Relaxed structures: HfNCl on WTe2

In the stack, the two sheets are strained by up to about 3% to share a cell.

The stack (Cl14Hf14N14Te14W7), relaxed in r2SCAN+rVV10:
63
Lattice="9.4002 0 0 4.7001 8.1408 0 0 0 27.4364" pbc="T T F"
Te 4.029 0.775 7.004
Te 10.072 1.938 7.003
Te 6.715 3.101 7.004
Te 3.357 4.264 7.003
Te 9.4 5.427 7.003
Te 6.043 6.59 7.003
Te 12.086 7.753 7.003
W 9.399 0 8.797
W 6.043 1.163 8.799
W 2.685 2.326 8.798
W 8.728 3.49 8.798
W 5.372 4.651 8.798
W 11.414 5.813 8.798
W 8.06 6.978 8.798
Te 4.028 0.778 10.596
Te 10.067 1.94 10.592
Te 6.716 3.101 10.597
Te 3.359 4.262 10.595
Te 9.401 5.428 10.597
Te 6.046 6.592 10.586
Te 12.085 7.748 10.592
Cl 7.699 0.563 14.224
Cl 1.658 1.72 14.224
Cl 5.008 2.884 14.217
Cl 8.368 4.045 14.218
Cl 11.722 5.212 14.219
Cl 5.677 6.371 14.231
Cl 9.04 7.533 14.219
Hf 5.682 0.946 16.024
Hf 9.038 2.109 16.024
Hf 2.996 3.271 16.024
Hf 6.353 4.434 16.024
Hf 9.711 5.597 16.023
Hf 13.068 6.76 16.025
Hf 7.024 7.923 16.025
N 0.31 0.171 16.476
N 3.668 1.332 16.476
N 7.023 2.497 16.475
N 10.382 3.659 16.475
N 4.338 4.821 16.475
N 7.696 5.984 16.475
N 11.053 7.148 16.475
N 5.682 0.945 18.187
N 9.038 2.109 18.187
N 2.996 3.271 18.187
N 6.353 4.435 18.187
N 9.71 5.598 18.187
N 13.067 6.761 18.187
N 7.024 7.923 18.187
Hf 0.31 0.17 18.639
Hf 3.667 1.333 18.639
Hf 7.024 2.496 18.639
Hf 10.382 3.659 18.639
Hf 4.339 4.822 18.639
Hf 7.696 5.985 18.639
Hf 11.053 7.148 18.639
Cl 7.695 0.557 20.442
Cl 1.652 1.72 20.441
Cl 5.01 2.883 20.443
Cl 8.367 4.046 20.442
Cl 11.725 5.21 20.442
Cl 5.681 6.372 20.442
Cl 9.039 7.536 20.442
